Relaxed structures from a DFT study of these cases:
- the reaction OH* + EtSH → SEt* + H2O (EtSH = ethanethiol) on methylated amorphous SiO2 (a model of SiOCH), with 2.8 Si-CH3 and 1.4 OH per nm²
- the reaction EtSH → SEt* + H* (by S-H scission, opening one of the surface's Si-O bonds; EtSH = ethanethiol) on methylated amorphous SiO2 (a model of SiOCH), with 2.8 Si-CH3 and 1.4 OH per nm²
- ethanethiol adsorbed on methylated amorphous SiO2 (a model of SiOCH), with 2.8 Si-CH3 and 1.4 OH per nm²

They can include metastable forms and reference structures, such as a clean host or a free molecule. Learned potentials proposed many of the starting structures, and made any amorphous part.

A slab (C6H24O55SSi29), relaxed in r2SCAN+rVV10 with the first 34 atoms held:
115
Lattice="12.0481 0 0 -0.1842 12.0409 0 0 0 30" pbc="T T F"
H 6.495 8.504 6
H 1.397 2.37 6.221
H 5.891 4.253 6.189
H 11.44 11.547 6.236
O 0.269 11.59 6.618
O 0.771 2.226 6.933
O 8.161 3.645 7.092
H 10.634 4.226 7.212
Si 6.606 3.958 7.436
Si 6.571 8.685 7.449
Si 0.771 0.764 7.654
O 7.192 10.182 7.744
H 2.94 4.14 7.884
Si 9.444 3.98 8.027
O 5.941 2.668 8.148
O 7.549 7.546 8.092
O 5.076 8.57 8.086
O 2.237 0.405 8.21
O 6.488 5.182 8.481
O 9.145 0.083 8.704
O 11.695 0.874 8.784
O 9.067 5.368 8.81
O 3.884 10.753 8.875
O 9.703 2.679 8.951
Si 7.654 6.183 8.968
Si 7.948 10.878 9
Si 3.326 0.06 9.346
Si 10.2 1.178 9.301
Si 4.285 9.267 9.312
O 8.806 9.659 9.647
O 2.968 8.441 9.835
O 6.863 11.426 10.101
O 5.329 9.28 10.562
O 2.308 11.819 10.685
Si 3.013 4.299 9.33
O 3.015 5.894 9.466
O 4.474 1.163 9.663
Si 5.366 2.516 9.668
O 4.378 3.742 9.991
O 1.794 3.605 10.149
O 7.309 6.467 10.516
Si 2.851 7.023 10.58
O 6.543 2.637 10.798
O 10.323 1.084 10.905
Si 9.201 9.486 11.214
O 1.409 6.787 11.289
O 10.678 10.037 11.482
O 11.731 3.246 11.558
O 4.137 7.032 11.582
Si 1.302 3.315 11.667
O 9.02 7.973 11.722
Si 7.088 11.47 11.715
Si 10.47 2.318 11.943
O 9.047 3.148 11.888
Si 4.971 8.4 11.918
Si 7.574 2.42 12.033
Si 7.676 7.093 11.953
Si 2.009 0.295 12.13
O 7.921 0.853 12.059
O 8.177 10.359 12.098
O 1.98 1.93 12.208
O 0.315 11.843 12.335
O 6.411 7.967 12.518
O 1.689 4.572 12.647
O 5.858 11.268 12.743
Si 1.157 6.12 12.754
Si 11.434 10.614 12.785
O 3.978 9.245 12.869
O 8.002 5.963 13.033
O 0.279 9.366 13.287
O 2.734 11.612 13.259
O 10.767 1.796 13.433
O 11.698 6.122 13.357
O 7.043 2.778 13.523
H 9.215 3.89 13.743
O 1.929 7.174 13.738
O 10.414 11.249 13.894
Si 3.353 10.274 13.956
Si 1.131 8.478 14.346
Si 5.952 11.265 14.41
Si 10.282 0.696 14.528
O 9.152 4.272 14.629
Si 8.497 5.77 14.576
H 8.266 10.393 14.714
O 8.724 1.016 14.799
H 1.403 2.166 14.829
H 7.034 9.14 14.754
O 6.177 0.755 14.914
Si 7.337 1.886 14.895
Si 11.3 6.477 14.938
O 2.264 9.496 14.882
O 9.709 6.802 14.955
O 4.522 10.719 14.951
C 7.264 10.161 15.064
H 0.729 11.75 15.255
H 6.214 5.503 15.426
O 0.056 7.855 15.378
H 2.792 1.341 15.551
C 1.76 1.656 15.725
C 7.099 6.063 15.729
H 6.845 7.125 15.72
H 11.411 4.169 15.802
H 0.885 5.05 16.035
C 0.896 0.452 16.052
C 11.843 5.133 16.067
H 7.254 10.198 16.156
S 11.196 0.904 16.404
H 1.748 2.373 16.546
C 7.215 2.783 16.488
H 6.323 3.406 16.531
H 8.09 3.391 16.697
H 7.35 5.794 16.756
H 1.058 11.99 16.955
H 11.565 5.366 17.098
H 7.122 2.022 17.267
